Relaxed crystal structures

TlOH·H2O (Cmc21), relaxed in optB86b-vdW:
{"group": "Cmc2_1", "cell": {"a": 3.95, "b": 12.747, "c": 5.506}, "sites": [["Tl", "4a", 0, 0.1716, 0], ["O", "4a", 0, 0.1108, 0.5028], ["O", "4a", 0, 0.467, 0.5287], ["H", "4a", 0, 0.5225, 0.2059], ["H", "8b", 0.1987, 0.0609, 0.5066]]}

RhO(OH) (Pmn21), no spin, relaxed in optB86b-vdW:
{"group": "Pmn2_1", "cell": {"a": 3.105, "b": 4.303, "c": 4.95}, "sites": [["Rh", "2a", 0, 0.2447, 0], ["O", "2a", 0, 0.4844, 0.3603], ["O", "2a", 0, 0.0184, 0.6376], ["H", "2a", 0, 0.2741, 0.4901]]}

(H3O)Cl·H2O (Pm), relaxed in optB86b-vdW:
{"group": "Pm", "cell": {"a": 5.75, "b": 4.679, "c": 4.181, "beta": 130.85}, "sites": [["Cl", "1a", 0, 0, 0], ["O", "1b", 0.4724, 0.5, 0.3541], ["O", "1b", 0.8986, 0.5, 0.3575], ["H", "1b", 0.6918, 0.5, 0.3357], ["H", "2c", 0.3362, 0.3294, 0.2232], ["H", "2c", 0.9057, 0.3255, 0.2222]]}

O2H5Br (Pm), relaxed in optB86b-vdW:
{"group": "Pm", "cell": {"a": 5.844, "b": 4.937, "c": 4.331, "beta": 131.47}, "sites": [["Br", "1a", 0, 0, 0], ["O", "1b", 0.4803, 0.5, 0.3679], ["O", "1b", 0.8967, 0.5, 0.3691], ["H", "1b", 0.6868, 0.5, 0.3495], ["H", "2c", 0.3456, 0.3372, 0.2391], ["H", "2c", 0.9024, 0.3354, 0.2379]]}

(H3O)Cl·H2O (Cm), no spin, relaxed in optB86b-vdW:
{"group": "Cm", "cell": {"a": 6, "b": 4.711, "c": 5.741, "beta": 108.23}, "sites": [["Cl", "2a", 0, 0, 0], ["O", "2a", 0.6168, 0, 0.3673], ["O", "2a", 0.3829, 0, 0.6472], ["H", "2a", 0.4946, 0, 0.5135], ["H", "4b", 0.0786, 0.3313, 0.2563], ["H", "4b", 0.9222, 0.3289, 0.7581]]}

O2H5Cl (C2/m), no spin, relaxed in optB86b-vdW:
{"group": "C2/m", "cell": {"a": 6.001, "b": 4.713, "c": 5.733, "beta": 108.17}, "sites": [["Cl", "2a", 0, 0, 0], ["O", "4i", 0.6167, 0, 0.3602], ["H", "2d", 0.5, 0, 0.5], ["H", "8j", 0.0781, 0.3302, 0.2492]]}

TlH2PO4 (P1), relaxed in optB86b-vdW:
{"group": "P1", "cell": {"a": 4.523, "b": 4.846, "c": 5.489, "alpha": 76.93, "beta": 110.01, "gamma": 104.7}, "sites": [["Tl", "1a", 0.52, 0.49, 0.5], ["P", "1a", 0.1745, 0.0812, -0.0129], ["O", "1a", 0.5029, 0.0975, 0.1966], ["O", "1a", 0.9088, 0.8836, 0.1108], ["O", "1a", 0.1717, 0.9218, 0.7618], ["O", "1a", 1.0854, 0.3725, 0.8522], ["H", "1a", 0.7542, -0.009, 0.1388], ["H", "1a", 1.1739, 0.7069, 0.8192]]}

RhO(OH) (R3m), relaxed in optB86b-vdW:
{"group": "R3m", "cell": {"a": 3.133, "c": 13.139}, "sites": [["Rh", "3a", 0, 0, 0], ["O", "3a", 0, 0, 0.4076], ["O", "3a", 0, 0, 0.5938], ["H", "3a", 0, 0, 0.4913]]}

(H3O)Cl·H2O (Pm), relaxed in r2SCAN+rVV10:
{"group": "Pm", "cell": {"a": 5.703, "b": 4.67, "c": 4.088, "beta": 130.98}, "sites": [["Cl", "1a", 0, 0, 0], ["O", "1b", 0.4814, 0.5, 0.3689], ["O", "1b", 0.9091, 0.5, 0.3718], ["H", "1b", 0.7075, 0.5, 0.3536], ["H", "2c", 0.3458, 0.3314, 0.2353], ["H", "2c", 0.9136, 0.3268, 0.2332]]}

RhO(OH) (Pmn21), relaxed in r2SCAN:
{"group": "Pmn2_1", "cell": {"a": 3.095, "b": 4.309, "c": 4.937}, "sites": [["Rh", "2a", 0, 0.2428, 0], ["O", "2a", 0, 0.4851, 0.3597], ["O", "2a", 0, 0.0179, 0.6379], ["H", "2a", 0, 0.2832, 0.4863]]}
